Relaxed surfaces of Pr3Ta3N8 (P21/c)

Miller indices refer to the conventional cell with roughly a = 11.9 Å, b = 5.7 Å, c = 5.7 Å, beta = 89.7°. A slab's termination, or an adsorbate's site, needn't be the most stable one. Unless it was free, the lattice is the bulk crystal's, which may come from another functional.

A (001) slab (32 N, 12 Pr and 12 Ta atoms), relaxed in r2SCAN:
56
Lattice="5.7102 0 0 0 11.9264 0 0 0 26.9965" pbc="T T F"
N 0.936 3.901 8.141
N 4.751 11.791 8.177
N 3.107 6.013 8.647
N 2.527 9.774 8.929
Pr 5.657 1.918 9.125
Ta 2.53 3.984 9.084
Pr 5.563 5.817 9.141
N 3.101 2.037 9.214
Ta 3.166 11.801 9.183
Ta 2.822 7.835 9.404
Pr 0.136 10.074 9.413
N 1.211 0.156 10.354
N 1.3 7.415 10.497
N 4.321 7.942 10.584
N 4.55 4.395 10.658
N 1.659 4.056 10.834
N 4.071 11.626 10.877
Pr 2.926 1.924 11.782
Pr 2.947 5.82 12.046
N 5.427 2.007 12.14
Ta 0.035 3.868 12.093
Ta 0.133 8 12.129
N 0.438 9.848 12.073
Ta 0.225 11.913 12.075
Pr 3.021 9.969 12.225
N 1.759 0.264 13.25
N 1.535 7.38 13.424
N 4.354 7.676 13.402
N 1.499 4.19 13.595
N 4.39 4.487 13.572
N 4.614 11.602 13.747
Pr 0.166 1.897 14.772
N 3.293 2.018 14.923
Ta 2.988 3.866 14.867
Ta 2.89 7.998 14.904
N 2.572 9.859 14.856
Ta 3.08 11.88 14.922
Pr 0.092 6.046 14.95
Pr 0.071 9.942 15.215
N 1.215 0.241 16.12
N 4.514 7.81 16.162
N 1.694 7.472 16.338
N 1.466 3.924 16.412
N 4.155 4.451 16.499
N 4.066 11.71 16.642
Pr 2.991 1.792 17.584
Ta 5.677 4.031 17.593
Ta 0.31 0.065 17.814
N 0.246 9.83 17.783
Pr 2.708 6.049 17.855
Ta 5.385 7.882 17.913
Pr 2.802 9.948 17.872
N 5.382 2.092 18.068
N 0.252 5.853 18.35
N 1.896 0.075 18.82
N 3.791 7.966 18.855

A (001) slab (32 N, 12 Pr and 12 Ta atoms), relaxed in r2SCAN with the first 22 atoms held:
56
Lattice="5.7102 0 0 0 11.9264 0 0 0 26.8093" pbc="T T F"
Pr 2.782 1.945 11.957
N 0.405 9.845 12.033
N 5.305 2.033 12.114
Ta 5.641 3.881 12.052
Pr 2.855 5.939 12.074
Ta 0.07 7.997 12.096
Ta 0 11.902 12.074
Pr 2.928 9.933 12.191
N 1.618 0.282 13.31
N 1.415 4.028 13.508
N 4.281 4.5 13.505
N 1.426 7.366 13.502
N 4.27 7.838 13.5
N 4.473 11.584 13.698
Pr 0.073 1.933 14.817
Ta 2.925 3.869 14.911
Pr 0 5.927 14.934
N 2.45 9.833 14.893
Ta 2.855 11.89 14.934
N 3.26 2.021 14.974
Ta 2.786 7.985 14.956
Pr 5.637 9.921 15.051
N 4.267 4.029 7.961
N 0.778 7.902 7.98
N 1.391 3.797 8.056
N 4.358 11.709 8.129
Pr 5.477 1.919 8.517
Pr 0.041 5.533 8.884
Ta 2.236 8.052 9.097
Ta 2.885 3.75 9.227
Pr 5.525 10.012 9.232
N 4.223 7.566 9.325
Ta 2.939 11.852 9.4
N 2.33 9.89 9.507
N 3.195 1.901 9.56
N 0.957 0.267 10.323
N 4.539 7.819 10.524
N 4.337 4.574 10.722
N 1.412 7.382 10.703
N 1.487 4.198 10.832
N 3.954 11.603 11.006
N 1.121 0.169 16.167
N 4.285 4.25 16.541
N 4.251 7.735 16.453
N 1.504 3.958 16.577
N 1.447 7.637 16.58
N 3.99 11.685 16.68
Pr 2.97 1.758 17.614
Ta 5.702 3.86 17.71
Pr 2.858 5.936 17.662
Ta 5.66 7.933 17.731
Pr 2.86 10.003 17.806
Ta 0.241 0.012 17.856
N 5.662 9.822 18.04
N 5.383 1.997 18.163
N 1.868 11.9 18.819

A (100) slab (32 N, 12 Pr and 12 Ta atoms), relaxed in r2SCAN:
56
Lattice="5.7102 0 0 0 11.4396 0 0 0 27.4863" pbc="T T F"
Pr 0.088 3.013 8.064
Pr 2.773 11.313 8.071
N 4.282 1.445 8.823
N 1.427 1.447 9.216
N 4.329 4.238 9.26
N 4.251 10.095 9.268
N 4.275 7.171 9.479
Ta 2.93 2.92 9.737
N 1.418 4.245 9.666
N 1.465 10.117 9.721
Ta 5.626 11.413 9.755
Ta 5.637 5.845 9.881
Ta 2.902 8.488 9.907
N 1.422 7.165 10.11
N 5.372 0.206 11.627
N 3.189 2.809 11.615
N 5.3 5.646 11.719
Pr 2.773 5.651 11.68
N 3.271 8.754 11.729
Pr 0.03 8.513 11.768
Pr 5.702 2.951 11.916
Pr 2.787 11.302 11.861
N 1.658 6.987 13.429
N 1.662 1.265 13.517
N 1.35 4.216 13.476
N 1.248 9.854 13.461
Ta 5.638 0.09 13.724
Ta 2.797 2.871 13.711
Ta 5.652 5.809 13.775
Ta 2.783 8.591 13.762
N 4.205 4.465 14.01
N 4.517 7.415 13.969
N 4.103 10.266 14.025
N 4.513 1.694 14.058
Pr 2.847 5.729 15.571
Pr 5.642 8.818 15.625
Pr 2.885 0.167 15.718
N 2.444 3.035 15.768
Pr 5.628 3.029 15.807
N 0.415 11.366 15.757
N 0.334 5.871 15.871
N 2.517 8.475 15.859
N 4.277 1.515 17.376
Ta 0.047 0.192 17.579
Ta 2.782 2.836 17.605
Ta 0.075 5.76 17.749
Ta 2.771 8.707 17.732
N 4.274 4.435 17.82
N 4.32 10.003 17.766
N 1.42 1.509 18.007
N 1.474 4.443 18.227
N 1.396 10.025 18.218
N 4.283 7.233 18.27
N 1.427 7.235 18.663
Pr 2.943 5.668 19.422
Pr 5.628 8.806 19.415

A (010) slab (32 N, 12 Pr and 12 Ta atoms), relaxed in r2SCAN with the first 22 atoms held:
56
Lattice="5.7198 0 0 0.0503 11.9263 0 0 0 26.9843" pbc="T T F"
N 0.082 9.869 11.659
Pr 2.985 1.968 11.992
Ta 5.731 8.021 11.995
Ta 0 0 12.065
Ta 0.039 3.905 12.134
Pr 2.885 5.963 12.065
Pr 2.785 9.958 12.138
N 5.688 2.057 12.47
N 4.145 11.615 13.302
N 1.448 4.53 13.49
N 4.307 4.53 13.494
N 1.467 7.868 13.479
N 4.327 7.868 13.505
N 1.285 11.615 13.682
N 2.828 2.057 14.515
Pr 5.645 9.958 14.847
Ta 2.86 0 14.92
Ta 2.899 3.905 14.85
Pr 0.025 5.963 14.92
Pr 0.125 1.968 14.993
Ta 2.871 8.021 14.989
N 2.942 9.869 15.325
N 4.816 7.976 8.14
N 1.068 0.01 8.204
N 2.72 5.801 8.638
N 3.179 2.119 8.81
Pr 5.709 1.831 9.208
Pr 0.188 6.094 9.154
Ta 3.257 7.821 9.18
Pr 0.07 9.966 9.161
Ta 2.703 11.911 9.244
Ta 2.951 3.996 9.374
N 2.893 9.871 9.421
N 4.591 0.194 10.389
N 1.491 3.919 10.642
N 4.456 4.202 10.585
N 1.364 7.486 10.582
N 4.29 7.357 10.733
N 1.735 0.296 10.913
N 4.595 0.296 16.071
N 4.351 3.919 16.342
N 1.43 7.357 16.251
N 1.597 4.202 16.399
N 4.224 7.486 16.402
N 1.731 0.194 16.595
Ta 0.091 3.996 17.61
N 5.753 9.871 17.564
Ta 5.563 11.911 17.74
Pr 2.849 1.831 17.777
Pr 3.048 6.094 17.831
Ta 0.397 7.821 17.804
Pr 2.93 9.966 17.823
N 0.319 2.119 18.174
N 5.579 5.801 18.346
N 3.928 0.01 18.78
N 1.956 7.976 18.845
